Relaxed point defects in LiPCa (P4/nmm)

Each is one defect in a periodic cell, named by the atoms that it adds and removes. Nearby atoms may have rearranged, and its site needn't be the most stable one. Unless it was free, the lattice is the bulk crystal's, which may come from another functional.

One P vacancy (Ca16Li16P15, charge +3), relaxed in r2SCAN:
47
Lattice="0 8.2824 -6.7167 8.2824 0 -6.7167 -8.2824 0 -6.7167" pbc="T T T"
Ca -1.178 7.107 -17.876
Ca 1.038 5.236 -15.691
P -1.013 3.08 -14.96
P -1.034 7.248 -14.972
P -5.202 7.273 -14.96
P 3.101 7.251 -14.986
Li 1.041 3.284 -13.586
Li -1.027 5.172 -13.45
Li 3.1 5.174 -13.452
Li -3.11 7.256 -13.452
Li 5.177 7.251 -13.451
Li 1.039 7.171 -13.403
P 1.036 5.064 -11.87
P -3.109 5.177 -11.893
P 5.175 5.176 -11.875
Ca -5.17 3.116 -11.224
Ca 3.24 3.246 -11.159
Ca -1.182 3.253 -11.169
Ca -5.028 7.098 -11.176
Ca -1.046 7.236 -11.221
Ca 3.118 7.234 -11.2
Ca -3.042 1.041 -8.975
Ca 5.115 1.03 -8.977
Ca 1.028 5.112 -8.975
Ca -3.106 5.176 -8.887
Ca 5.174 5.177 -8.863
Ca 1.033 1.038 -8.6
P -5.194 3.087 -8.259
P -1.032 3.101 -8.264
P 3.103 3.101 -8.257
P -1.019 7.264 -8.259
Li -4.999 1.042 -6.87
Li 7.068 1.029 -6.87
Li 1.027 7.069 -6.871
Li -1.112 1.039 -6.685
Li 3.18 1.03 -6.686
Li -3.11 3.101 -6.734
Li 5.179 3.097 -6.734
Li 1.03 3.181 -6.684
Li -1.032 5.18 -6.734
Li 3.095 5.179 -6.736
P -3.221 1.037 -5.153
P 1.034 1.034 -5.238
P 5.288 1.035 -5.154
P 1.032 5.292 -5.154
Ca -1.046 3.116 -4.482
Ca 1.031 1.036 -2.333

One P vacancy (Ca16Li16P15, charge +1), loosely relaxed in r2SCAN:
47
Lattice="0 8.2824 -6.7167 8.2824 0 -6.7167 -8.2824 0 -6.7167" pbc="T T T"
Ca -1.079 7.204 -17.941
Ca 1.033 5.187 -15.671
P -1.029 3.099 -14.985
P 3.099 7.248 -14.988
P -5.187 7.254 -14.983
P -1.029 7.251 -14.996
Li 1.028 3.137 -13.48
Li -1.029 5.175 -13.445
Li 3.095 5.18 -13.442
Li 1.031 7.231 -13.424
Li -3.107 7.254 -13.444
Li 5.171 7.257 -13.442
P 1.031 5.136 -11.88
P -3.106 5.176 -11.888
P 5.176 5.175 -11.879
Ca -5.177 3.113 -11.2
Ca 3.145 3.149 -11.224
Ca -1.086 3.154 -11.202
Ca -5.13 7.193 -11.202
Ca -1.037 7.244 -11.199
Ca 3.098 7.247 -11.205
Ca -3.094 1.029 -8.945
Ca 1.035 1.038 -8.878
Ca 5.165 1.035 -8.946
Ca -3.107 5.181 -8.907
Ca 1.034 5.164 -8.948
Ca 5.177 5.18 -8.917
P -5.184 3.098 -8.252
P -1.035 3.1 -8.275
P 3.103 3.105 -8.281
P -1.027 7.255 -8.25
Li -5.144 1.03 -6.762
Li 7.21 1.04 -6.761
Li 1.039 7.214 -6.76
Li -1.051 1.032 -6.707
Li 3.121 1.038 -6.71
Li -3.104 3.095 -6.726
Li 1.037 3.122 -6.712
Li 5.176 3.098 -6.727
Li -1.026 5.173 -6.727
Li 3.098 5.177 -6.727
P -3.146 1.036 -5.162
P 1.038 1.037 -5.185
P 5.209 1.036 -5.159
P 1.034 5.214 -5.163
Ca -1.026 3.1 -4.491
Ca 1.03 1.037 -2.266

One interstitial P atom (Ca16Li16P17, charge +1), loosely relaxed in r2SCAN:
49
Lattice="0 8.2824 -6.7167 8.2824 0 -6.7167 -8.2824 0 -6.7167" pbc="T T T"
Ca -0.941 6.636 -17.664
Ca 1.171 5.162 -15.606
P -0.962 3.156 -15.064
P -5.095 7.287 -15.026
P 3.166 7.279 -15.019
P -0.969 7.229 -14.854
Li -3.014 3.186 -13.487
Li 1.071 3.167 -13.47
Li -5.113 5.207 -13.454
Li -0.963 5.216 -13.477
Li 1.128 7.286 -13.451
Li 3.189 5.208 -13.442
Li -3.061 7.287 -13.449
Li 5.309 7.268 -13.44
P 1.063 1.092 -12.045
P 1.142 5.241 -11.908
P 5.198 5.166 -11.899
P -3.084 5.254 -11.901
Ca -0.961 7.302 -11.281
P -0.982 0.934 -11.157
Ca -5.093 3.158 -11.225
Ca 3.166 3.166 -11.234
Ca -5.111 7.261 -11.232
Ca 3.179 7.262 -11.235
Ca -0.992 3.565 -11.094
Ca -2.895 1.068 -8.994
Ca 0.962 1.071 -8.992
Ca 5.218 1.065 -8.992
Ca -3.062 5.245 -8.918
Ca 1.137 5.239 -8.932
Ca 5.179 5.17 -8.901
P -0.969 7.269 -8.351
P -5.086 3.125 -8.295
P 3.156 3.122 -8.31
P -0.963 3.193 -8.181
Li -5.029 1.058 -6.852
Li 3.1 1.061 -6.855
Li 7.315 1.058 -6.909
Li -0.965 5.202 -6.762
Li -0.965 1.067 -6.719
Li -3.055 3.13 -6.738
Li 1.13 3.126 -6.741
Li 1.052 7.251 -6.74
P 5.274 1.136 -5.342
P -3.1 1.067 -5.19
P 1.168 1.068 -5.19
P 1.177 5.148 -5.189
Ca -0.963 3.081 -4.552
Ca 1.131 1.057 -2.281

One interstitial P atom (Ca16Li16P17, charge +3), loosely relaxed in r2SCAN:
49
Lattice="0 8.2824 -6.7167 8.2824 0 -6.7167 -8.2824 0 -6.7167" pbc="T T T"
Ca -1.056 7.216 -17.925
Ca 0.963 5.149 -15.606
P -1.03 3.08 -14.981
P -5.177 7.227 -15.034
P -1.039 7.266 -14.982
P 3.108 7.203 -14.909
Li 1.084 3.165 -13.484
Li 3.103 5.19 -13.487
Li -3.153 7.18 -13.483
Li -3.082 3.098 -13.44
Li -1.036 5.174 -13.426
Li 1.011 7.253 -13.441
Li 5.202 7.26 -13.439
P 1.215 1.012 -11.967
P -3.06 5.152 -11.896
P 0.993 5.196 -11.9
P 5.223 5.198 -11.899
Ca -5.174 3.046 -11.239
Ca -1.059 3.145 -11.186
Ca -1.005 7.204 -11.185
Ca 3.098 7.301 -11.243
Ca 3.103 3.679 -11.061
P 3.112 1.031 -11.007
Ca -5.179 6.659 -11.046
Ca -3.083 1.028 -8.989
Ca 1.106 1.039 -8.912
Ca 5.11 1.03 -8.907
Ca -3.045 5.153 -8.883
Ca 0.977 5.197 -8.886
Ca 5.249 5.198 -8.892
P -5.172 3.122 -8.315
P -1.041 3.093 -8.252
P 3.106 3.146 -8.196
P -1.026 7.258 -8.248
Li -5.175 1.032 -6.884
Li -0.969 1.028 -6.808
Li 7.186 1.037 -6.806
Li -3.16 3.158 -6.777
Li 3.113 5.157 -6.768
Li 1.095 7.19 -6.774
Li 3.106 1.035 -6.714
Li 1.011 3.089 -6.722
Li -1.033 5.174 -6.71
P -3.275 1.061 -5.254
P 0.972 1.036 -5.192
P 5.242 1.03 -5.19
P 0.988 5.149 -5.181
Ca -1.005 3.128 -4.49
Ca 1.014 1.038 -2.276

One interstitial P atom (Ca16Li16P17, charge -1), loosely relaxed in r2SCAN:
49
Lattice="0 8.2824 -6.7167 8.2824 0 -6.7167 -8.2824 0 -6.7167" pbc="T T T"
Ca -0.918 7.364 -17.896
Ca 1.066 5.284 -15.726
P -1.05 3.179 -15.131
P -5.099 7.228 -15.133
P -1.044 7.234 -14.852
P 3.174 7.233 -14.855
Li 1.054 3.277 -13.669
Li -3.022 3.173 -13.442
Li -1.051 5.147 -13.442
Li 3.175 5.145 -13.439
Li -5.106 5.259 -13.441
Li 1.065 7.113 -13.362
Li -3.134 7.228 -13.441
Li 5.259 7.231 -13.443
P 1.089 1.072 -12.813
P 1.061 5.119 -11.904
P -3.08 5.201 -11.877
P 5.202 5.202 -11.87
Ca -5.12 3.16 -11.287
Ca -1.037 7.245 -11.285
Ca 3.165 7.24 -11.276
Ca -0.909 3.032 -11.16
Ca 3.016 3.012 -11.185
Ca -5.259 7.382 -11.162
P 1.034 1.049 -10.722
Ca -2.994 1.061 -9.012
Ca 5.13 1.061 -9.003
Ca 1.065 5.126 -9.005
Ca -3.079 5.205 -8.988
Ca 5.197 5.197 -8.992
P -5.105 3.172 -8.42
P -1.047 7.232 -8.414
Ca 1.063 1.061 -8.265
P -1.048 3.173 -8.138
P 3.168 3.165 -8.138
Li -4.993 1.05 -6.954
Li 7.15 1.071 -6.949
Li 1.076 7.139 -6.95
Li -3.135 3.173 -6.723
Li -1.05 5.257 -6.727
Li -1.169 1.064 -6.646
Li 3.292 1.058 -6.647
Li 1.059 3.29 -6.647
P -3.16 1.061 -5.185
P 1.062 1.062 -5.208
P 5.288 1.061 -5.194
P 1.061 5.285 -5.192
Ca -1.041 3.163 -4.56
Ca 1.066 1.061 -2.272

One interstitial P atom (Ca16Li16P17, charge +2, atomic moments summing to 0.5 μB), loosely relaxed in r2SCAN:
49
Lattice="0 8.2824 -6.7167 8.2824 0 -6.7167 -8.2824 0 -6.7167" pbc="T T T"
Ca -1.039 7.214 -17.922
Ca 0.974 5.149 -15.607
P -1.036 3.086 -14.986
P -5.177 7.226 -15.043
P -1.033 7.261 -14.987
P 3.106 7.2 -14.887
Li 1.085 3.151 -13.467
Li 3.107 5.19 -13.477
Li -3.154 7.196 -13.466
Li -3.082 3.097 -13.437
Li -1.035 5.174 -13.427
Li 1.013 7.253 -13.438
Li 5.202 7.253 -13.434
P 1.151 1.03 -12
P -3.055 5.14 -11.889
P 0.988 5.209 -11.89
P 5.221 5.208 -11.888
Ca -5.176 3.057 -11.253
Ca 3.109 7.29 -11.255
Ca -1.04 3.136 -11.196
Ca -1.027 7.212 -11.197
P 3.109 1.031 -11.088
Ca 3.108 3.662 -11.027
Ca -5.177 6.679 -11.02
Ca -3.08 1.03 -8.975
Ca 1.139 1.035 -8.932
Ca 5.076 1.033 -8.93
Ca -3.049 5.147 -8.884
Ca 0.983 5.201 -8.885
Ca 5.237 5.199 -8.892
P -5.173 3.123 -8.325
P -1.032 3.092 -8.265
P -1.035 7.256 -8.265
P 3.108 3.148 -8.172
Li -5.175 1.032 -6.899
Li -0.961 1.03 -6.821
Li 7.176 1.035 -6.821
Li -3.156 3.146 -6.753
Li 3.108 5.159 -6.76
Li 1.089 7.202 -6.751
Li 3.106 1.034 -6.706
Li 1.013 3.095 -6.717
Li -1.033 5.174 -6.708
P -3.217 1.04 -5.283
P 0.971 1.032 -5.176
P 5.244 1.034 -5.176
P 0.991 5.141 -5.17
Ca -1.027 3.134 -4.489
Ca 1.01 1.036 -2.258

One interstitial Ca atom (Ca17Li16P16, charge +2), relaxed in r2SCAN:
49
Lattice="0 8.2824 -6.7167 8.2824 0 -6.7167 -8.2824 0 -6.7167" pbc="T T T"
Ca -1.071 7.243 -17.982
Ca 0.987 5.182 -15.73
P 3.031 7.167 -15.013
P -5.248 7.308 -15.029
P -1.053 7.307 -15.016
Li 0.862 3.098 -13.605
Li -1.085 5.19 -13.486
Li 3.03 5.163 -13.512
Li 0.987 7.237 -13.495
Li 5.132 7.112 -13.389
Li -3.156 7.357 -13.393
P 0.916 0.999 -11.979
P -3.156 5.187 -11.982
P 0.917 5.19 -11.966
P 5.135 5.156 -11.871
Ca 2.669 3.088 -11.494
Ca -5.171 3.095 -11.259
Ca -1.132 3.096 -11.259
Ca -5.236 7.238 -11.264
Ca -1.069 7.237 -11.272
Ca 3.045 7.235 -11.275
Ca 5.132 3.093 -10.141
Ca 0.983 1.01 -9.015
Ca -3.152 1.07 -9.022
Ca -3.15 5.123 -9.018
Ca 0.988 5.189 -9.001
Ca 5.123 0.635 -8.783
Ca 5.133 5.556 -8.799
P 3.066 3.089 -8.407
P 7.189 3.1 -8.41
P -5.24 3.099 -8.294
P -1.062 3.095 -8.292
P -1.06 7.168 -8.309
Li 1.116 3.093 -6.886
Li -5.246 1.024 -6.792
Li -1.056 1.027 -6.794
Li 3.055 1.004 -6.766
Li 7.196 1.005 -6.769
Li 5.129 3.099 -6.84
Li -1.058 5.17 -6.794
Li 3.065 5.195 -6.769
Li 0.99 7.239 -6.781
Li -3.155 3.095 -6.723
P 5.129 1.007 -5.269
P 1.061 5.196 -5.262
P -3.155 1.033 -5.156
P 1.057 1.003 -5.248
Ca -0.693 3.105 -4.781
Ca 0.985 1.009 -2.283

One interstitial Ca atom (Ca17Li16P16, charge +1, atomic moments summing to 0.3 μB), relaxed in r2SCAN:
49
Lattice="0 8.2824 -6.7167 8.2824 0 -6.7167 -8.2824 0 -6.7167" pbc="T T T"
Ca -1.07 7.219 -17.973
Ca 0.969 5.181 -15.739
P 3.042 7.174 -15.025
P -5.251 7.307 -15.022
P -1.063 7.299 -15.024
Li 0.868 3.097 -13.6
Li -1.086 5.198 -13.481
Li 3.027 5.17 -13.525
Li 0.988 7.237 -13.502
Li 5.13 7.118 -13.395
Li -3.154 7.356 -13.396
P 0.924 1.008 -11.971
P -3.158 5.185 -11.978
P 0.916 5.195 -11.973
P 5.133 5.155 -11.903
Ca 2.692 3.117 -11.481
Ca -5.196 3.098 -11.264
Ca -1.111 3.095 -11.263
Ca 3.046 7.215 -11.261
Ca -5.237 7.257 -11.257
Ca -1.07 7.261 -11.262
Ca 5.13 3.095 -10.141
Ca 1.007 1.011 -9.021
Ca -3.151 1.053 -9.014
Ca -3.155 5.139 -9.015
Ca 1.011 5.18 -9.016
Ca 5.15 0.66 -8.796
Ca 5.109 5.531 -8.796
P 3.072 3.09 -8.375
P 7.187 3.1 -8.376
P -5.241 3.099 -8.301
P -1.063 3.093 -8.299
P -1.054 7.167 -8.306
Li 1.109 3.095 -6.883
Li -5.255 1.029 -6.797
Li -1.051 1.022 -6.808
Li 3.061 0.995 -6.764
Li 7.202 0.997 -6.755
Li 5.129 3.096 -6.824
Li -1.051 5.166 -6.797
Li 3.056 5.198 -6.755
Li 0.988 7.238 -6.777
Li -3.154 3.096 -6.738
P 1.058 0.998 -5.256
P 5.131 1.008 -5.261
P 1.051 5.186 -5.254
P -3.157 1.038 -5.187
Ca -0.717 3.077 -4.769
Ca 0.965 1.014 -2.301

P in place of one Li atom (Ca16Li15P17, charge +2), relaxed in r2SCAN:
48
Lattice="0 8.2824 -6.7167 8.2824 0 -6.7167 -8.2824 0 -6.7167" pbc="T T T"
Ca -1.065 7.188 -17.95
Ca 0.988 5.198 -15.674
P -1.039 3.103 -14.986
P -1.047 7.241 -15.009
P 3.1 7.218 -14.979
P -5.203 7.328 -14.907
Li 1.008 3.145 -13.447
Li -1.033 5.176 -13.432
Li 3.089 5.179 -13.418
Li -3.068 7.228 -13.416
Li 1.022 7.228 -13.434
Li 5.169 7.235 -13.434
P 1.126 1.018 -11.987
P -3.108 5.167 -11.877
P 1.035 5.159 -11.861
P 5.164 5.163 -11.876
Ca -5.184 3.077 -11.241
Ca -1.067 3.142 -11.222
Ca 3.128 3.172 -11.171
Ca -5.153 7.141 -11.155
Ca -1.014 7.208 -11.194
Ca 3.099 7.259 -11.236
Ca -3.021 1.035 -8.986
Ca 1.052 1.019 -8.923
Ca 5.161 1.022 -8.915
Ca 0.982 5.139 -8.922
Ca 5.22 5.144 -8.934
Ca -3.082 5.183 -8.919
P -5.21 3.065 -8.265
P -1.042 3.083 -8.282
P 3.096 3.123 -8.266
P -1.038 7.231 -8.261
P -5.227 0.999 -6.739
Li -1.019 1.013 -6.727
Li 3.106 1.025 -6.72
Li 7.223 1.026 -6.742
Li -3.098 3.092 -6.71
Li 1.03 3.093 -6.718
Li 5.175 3.101 -6.719
Li 3.1 5.15 -6.693
Li -1.042 5.157 -6.716
Li 0.997 7.2 -6.719
P 1.027 1.025 -5.176
P 5.201 1.023 -5.169
P 1.033 5.169 -5.167
P -3.092 1.007 -5.131
Ca -1.021 3.116 -4.506
Ca 0.905 1.041 -2.292

P in place of one Li atom (Ca16Li15P17, charge -2), loosely relaxed in r2SCAN:
48
Lattice="0 8.2824 -6.7167 8.2824 0 -6.7167 -8.2824 0 -6.7167" pbc="T T T"
Ca -1.056 7.23 -17.83
Ca 1.103 5.264 -15.75
P -0.987 3.126 -15.074
P -1.052 7.218 -14.899
P 3.179 7.249 -14.917
Li 1.113 3.217 -13.669
Li -0.79 1.035 -13.477
Li -3.005 3.112 -13.454
Li -1.019 5.134 -13.465
Li 3.167 5.125 -13.478
Li -5.118 5.222 -13.479
Li 1.061 7.14 -13.41
Li -3.15 7.235 -13.446
Li 5.278 7.235 -13.449
P 1.065 5.101 -11.944
P 5.207 5.149 -11.911
P -3.078 5.203 -11.916
Ca 3.039 2.885 -11.276
Ca -5.121 3.158 -11.343
Ca -0.997 7.246 -11.277
Ca 3.171 7.191 -11.327
Ca -5.255 7.458 -11.265
Ca -1.073 3.114 -11.106
P 0.788 1.057 -11.032
Ca 1.099 5.077 -9.052
Ca 5.187 5.115 -8.998
Ca -3.091 5.239 -9
Ca -3.207 1.024 -8.866
Ca 5.258 1.031 -8.923
Ca 1.061 1.036 -8.495
P -5.099 3.268 -8.544
P 3.18 7.068 -8.537
P -0.984 7.216 -8.365
P -1.054 3.134 -8.177
P 3.175 3.095 -8.198
Li 1.131 7.12 -6.962
Li -1.104 1.039 -6.682
Li 3.244 1.03 -6.687
Li -3.137 3.114 -6.733
Li 1.054 3.211 -6.694
Li -1.016 5.212 -6.749
P -6.573 1.028 -6.248
P 1.088 1.034 -5.258
P 5.245 1.031 -5.18
P 1.063 5.248 -5.219
P -2.984 1.036 -5.067
Ca -0.997 3.116 -4.542
Ca 1.188 1.028 -2.286

P in place of one Li atom (Ca16Li15P17, charge -4), loosely relaxed in r2SCAN:
48
Lattice="0 8.2824 -6.7167 8.2824 0 -6.7167 -8.2824 0 -6.7167" pbc="T T T"
Ca -1.066 7.24 -17.856
Ca 1.054 5.209 -15.683
P -0.931 3.103 -14.911
P -1.131 7.242 -14.913
P 3.115 7.242 -14.863
Li 3.123 4.993 -13.497
Li -5.185 5.353 -13.499
Li -0.855 1.019 -13.373
Li 1.318 2.832 -13.435
Li -3.036 3.169 -13.434
Li -1.03 5.173 -13.434
Li 0.973 7.177 -13.435
Li 5.261 7.162 -13.435
Li -6.985 7.505 -13.43
Li -3.381 7.527 -13.433
P 1.038 5.073 -11.955
P -3.102 5.275 -11.957
P 5.194 5.08 -11.923
Ca -5.18 3.227 -11.483
Ca 3.116 7.121 -11.48
P 0.729 1.028 -11.343
Ca -1.068 3.087 -11.19
Ca -0.995 7.257 -11.189
Ca 3.128 2.837 -11.113
Ca -5.186 7.502 -11.113
Ca -3.363 1.049 -9.037
Ca 1.035 5.139 -9.011
Ca 5.166 5.139 -8.962
Ca -3.101 5.209 -9.014
P -5.169 3.413 -8.814
P 3.108 6.936 -8.813
Ca 0.918 1.037 -8.671
Ca 5.301 1.026 -8.676
P -1.127 3.116 -8.229
P -0.937 7.232 -8.229
P 3.106 3.104 -8.15
P -5.168 1.041 -6.721
Li -1.21 1.044 -6.655
Li 3.11 1.033 -6.719
Li -3.356 2.85 -6.714
Li 0.958 3.184 -6.719
Li -1.031 5.173 -6.718
P 1.037 1.036 -5.288
P 5.181 1.026 -5.288
P 1.028 5.27 -5.21
P -2.792 1.031 -4.62
Ca -0.993 3.107 -4.42
Ca 1.293 1.021 -2.316

P in place of one Li atom (Ca16Li15P17, charge +1, atomic moments summing to 0.4 μB), loosely relaxed in r2SCAN:
48
Lattice="0 8.2824 -6.7167 8.2824 0 -6.7167 -8.2824 0 -6.7167" pbc="T T T"
Ca -1.068 7.191 -17.934
Ca 1.004 5.204 -15.681
P -1.032 3.119 -14.95
P -1.051 7.246 -14.995
P 3.109 7.204 -14.986
P -5.224 7.31 -14.961
Li 0.989 3.116 -13.455
Li -3.111 3.109 -13.427
Li -5.187 5.18 -13.404
Li -1.028 5.183 -13.424
Li 3.098 5.15 -13.411
Li 1.038 7.216 -13.435
Li 5.173 7.221 -13.427
Li -3.068 7.312 -13.388
P 1.01 1.017 -11.896
P 1.053 5.141 -11.874
P -3.11 5.18 -11.884
P 5.165 5.15 -11.878
Ca -5.181 3.088 -11.255
Ca 3.11 7.247 -11.251
Ca 3.177 3.019 -11.234
Ca -1.073 3.133 -11.227
Ca -1.005 7.22 -11.19
Ca -5.1 7.304 -11.227
Ca 0.997 5.122 -8.956
Ca -3.052 1.028 -8.947
Ca 1.053 1.025 -8.881
Ca 5.201 1.025 -8.888
Ca 5.208 5.141 -8.93
Ca -3.074 5.187 -8.936
P -5.221 3.05 -8.287
P -1.05 3.085 -8.281
P 3.103 3.136 -8.27
P -1.031 7.212 -8.24
P -5.562 1.003 -6.956
Li -1.012 1.026 -6.684
Li 3.132 1.025 -6.72
Li 7.233 1.017 -6.718
Li -3.075 3.031 -6.68
Li 1.034 3.112 -6.717
Li -1.032 5.151 -6.707
Li 0.975 7.209 -6.724
P 1.077 1.022 -5.227
P 5.194 1.02 -5.153
P 1.047 5.187 -5.166
P -2.887 1.028 -4.956
Ca -1.003 3.116 -4.465
Ca 0.854 1.033 -2.372

P in place of one Li atom (Ca16Li15P17, charge -1, atomic moments summing to 0.5 μB), relaxed in r2SCAN:
48
Lattice="0 8.2824 -6.7167 8.2824 0 -6.7167 -8.2824 0 -6.7167" pbc="T T T"
Ca -1.095 7.215 -17.856
Ca 1.087 5.243 -15.724
P -0.986 3.118 -15.019
P -1.043 7.233 -14.944
P 3.16 7.247 -14.946
Li 1.063 3.194 -13.591
Li -3.038 3.106 -13.451
Li 3.145 5.137 -13.462
Li -5.138 5.211 -13.465
Li -1.019 5.154 -13.458
Li -0.785 1.035 -13.434
Li 1.056 7.167 -13.422
Li 5.248 7.245 -13.443
Li -3.125 7.254 -13.443
P 1.058 5.112 -11.925
P 5.198 5.146 -11.906
P -3.09 5.207 -11.91
P 0.799 1.072 -11.302
Ca 3.135 2.947 -11.258
Ca -5.142 3.147 -11.308
Ca 3.15 7.202 -11.305
Ca -5.163 7.418 -11.252
Ca -0.995 7.247 -11.244
Ca -1.123 3.136 -11.139
Ca 1.087 5.095 -9.035
Ca 5.189 5.126 -8.975
Ca -3.092 5.235 -8.969
Ca -3.194 1.019 -8.877
Ca 5.268 1.028 -8.903
Ca 1.06 1.034 -8.611
P -5.123 3.233 -8.466
P 3.157 7.096 -8.478
P -0.983 7.226 -8.311
P -1.043 3.122 -8.225
P 3.158 3.096 -8.23
Li 1.084 7.11 -6.907
Li -1.072 1.04 -6.691
Li 3.209 1.032 -6.7
Li -3.112 3.092 -6.73
Li 1.051 3.186 -6.704
Li -1.014 5.191 -6.741
P -6.324 1.005 -6.378
P 1.083 1.037 -5.272
P 5.205 1.031 -5.163
P 1.059 5.239 -5.196
P -2.945 1.038 -5.039
Ca -0.992 3.114 -4.511
Ca 1.123 1.032 -2.34

P in place of one Ca atom (Ca15Li16P17, charge +1), relaxed in r2SCAN:
48
Lattice="0 8.2824 -6.7167 8.2824 0 -6.7167 -8.2824 0 -6.7167" pbc="T T T"
Ca -1.089 7.184 -17.981
Ca 1.129 5.156 -15.649
P -0.966 7.454 -15.161
P -5.174 7.305 -14.951
P -0.977 3.138 -14.889
P 3.196 7.108 -14.906
Li 1.043 7.387 -13.582
Li -1.035 1.029 -13.369
Li -3.1 3.154 -13.432
Li 1.065 3.156 -13.385
Li 3.147 5.098 -13.387
Li -5.16 5.249 -13.382
Li -0.975 5.198 -13.388
Li -7.231 7.191 -13.388
Li 5.195 7.179 -13.436
Li -3.162 7.335 -13.361
P 5.209 5.107 -11.866
P -3.075 5.246 -11.895
P 1.042 5.192 -11.881
P 0.881 1.037 -11.408
Ca -5.199 3.064 -11.351
Ca 3.094 7.284 -11.363
Ca -1.084 3.155 -11.28
Ca -1.011 7.256 -11.124
Ca 3.09 3.071 -11.031
Ca -5.214 7.292 -11.036
Ca -3.181 1.037 -9.072
P 0.301 1.05 -9.073
Ca -3.139 5.154 -8.972
Ca 1.124 5.206 -8.953
Ca 5.152 5.209 -8.9
Ca 5.175 1.03 -8.804
P -0.978 2.908 -8.425
P -5.166 3.049 -8.26
P 3.191 3.24 -8.22
P -0.98 7.204 -8.198
Li 2.77 1.034 -7.095
Li 1.042 2.961 -6.874
Li -5.064 1.043 -6.716
Li -1.043 1.039 -6.651
Li -3.149 3.029 -6.655
Li -0.977 5.144 -6.68
P 5.163 1.033 -5.235
P -3.121 1.036 -5.073
P 0.994 1.037 -5.138
P 1.041 5.166 -5.145
Ca -1.018 3.108 -4.39
Ca 1.056 1.035 -2.27

P in place of one Ca atom (Ca15Li16P17, charge +3), loosely relaxed in r2SCAN:
48
Lattice="0 8.2824 -6.7167 8.2824 0 -6.7167 -8.2824 0 -6.7167" pbc="T T T"
Ca -1.109 7.139 -18.074
Ca 1.147 5.159 -15.681
P -0.933 7.497 -15.201
P -5.151 7.3 -14.959
P -0.942 3.142 -14.867
P 3.199 7.161 -14.923
Li 1.083 7.415 -13.58
Li -3.096 3.15 -13.45
Li 1.112 3.198 -13.414
Li 3.141 5.125 -13.4
Li -5.146 5.234 -13.395
Li -0.963 5.215 -13.391
Li 5.187 7.184 -13.445
Li -3.148 7.333 -13.352
P 5.223 5.099 -11.898
P 1.055 5.197 -11.91
P -3.059 5.261 -11.905
Ca -1.101 3.195 -11.363
Ca -5.172 3.09 -11.348
Ca 3.096 7.268 -11.348
P 0.863 1.023 -11.247
Ca -5.175 7.264 -11.057
Ca -0.992 7.258 -11.113
Ca 3.125 3.099 -11.049
P 0.094 0.994 -9.239
Ca -3.217 1.02 -9.112
Ca -3.143 5.176 -8.96
Ca 1.168 5.176 -8.978
Ca 5.139 5.171 -8.917
Ca 5.157 1.041 -8.836
P -0.884 2.804 -8.49
P -5.119 3.076 -8.257
P 3.214 3.224 -8.217
P -0.957 7.197 -8.17
Li 2.884 1.055 -6.984
Li -5.008 1.048 -6.752
Li 1.106 2.94 -6.848
Li 7.209 1.029 -6.706
Li -0.966 5.133 -6.683
Li 1.094 7.128 -6.705
Li -1.03 1.035 -6.637
Li -3.142 3.017 -6.64
P 5.172 1.03 -5.277
P 1.047 5.15 -5.175
P -3.12 1.037 -5.094
P 1.01 1.037 -5.142
Ca -1.003 3.091 -4.387
Ca 1.087 1.033 -2.281

P in place of one Ca atom (Ca15Li16P17, charge -1), loosely relaxed in r2SCAN:
48
Lattice="0 8.2824 -6.7167 8.2824 0 -6.7167 -8.2824 0 -6.7167" pbc="T T T"
Ca -0.923 7.438 -17.836
Ca 1.103 5.205 -15.578
P -5.155 7.24 -15.054
P -1.008 3.178 -14.994
P 3.213 7.154 -14.878
P -1.143 7.331 -14.888
Li 1.061 7.859 -13.9
Li 1.072 3.117 -13.461
Li -3.04 3.161 -13.398
Li 3.152 5.099 -13.378
Li -5.143 5.253 -13.376
Li 5.247 7.18 -13.4
Li -0.987 5.107 -13.304
Li -3.189 7.277 -13.344
P 1.086 1.036 -12.195
P -3.079 5.198 -11.868
P 1.05 5.062 -11.777
P 5.205 5.15 -11.837
P -7.227 5.289 -11.772
Ca 3.057 7.215 -11.353
Ca -5.233 3.131 -11.346
Ca -0.959 7.186 -11.206
Ca -0.914 2.905 -11.109
Ca 3.016 2.964 -11.07
Ca -5.282 7.397 -11.043
Ca -3.225 1.042 -9.052
Ca -3.129 5.165 -8.988
P -0.226 1.038 -8.86
Ca 5.214 1.036 -8.885
Ca 1.106 5.154 -8.872
Ca 5.155 5.195 -8.942
P -5.156 3.113 -8.342
P -1.006 7.165 -8.288
P -1.15 3.026 -8.152
P 3.208 3.181 -8.194
Li 1.054 2.529 -7.157
Li -5.131 1.026 -6.764
Li 3.154 1.037 -6.821
Li 7.272 1.039 -6.766
Li 1.077 7.234 -6.743
Li -3.183 3.081 -6.627
Li -0.991 5.236 -6.594
Li -1.11 1.039 -6.527
P 5.193 1.035 -5.225
P -3.128 1.031 -5.077
P 1.032 1.037 -5.09
Ca -0.964 3.172 -4.477
Ca 1.066 1.036 -2.162
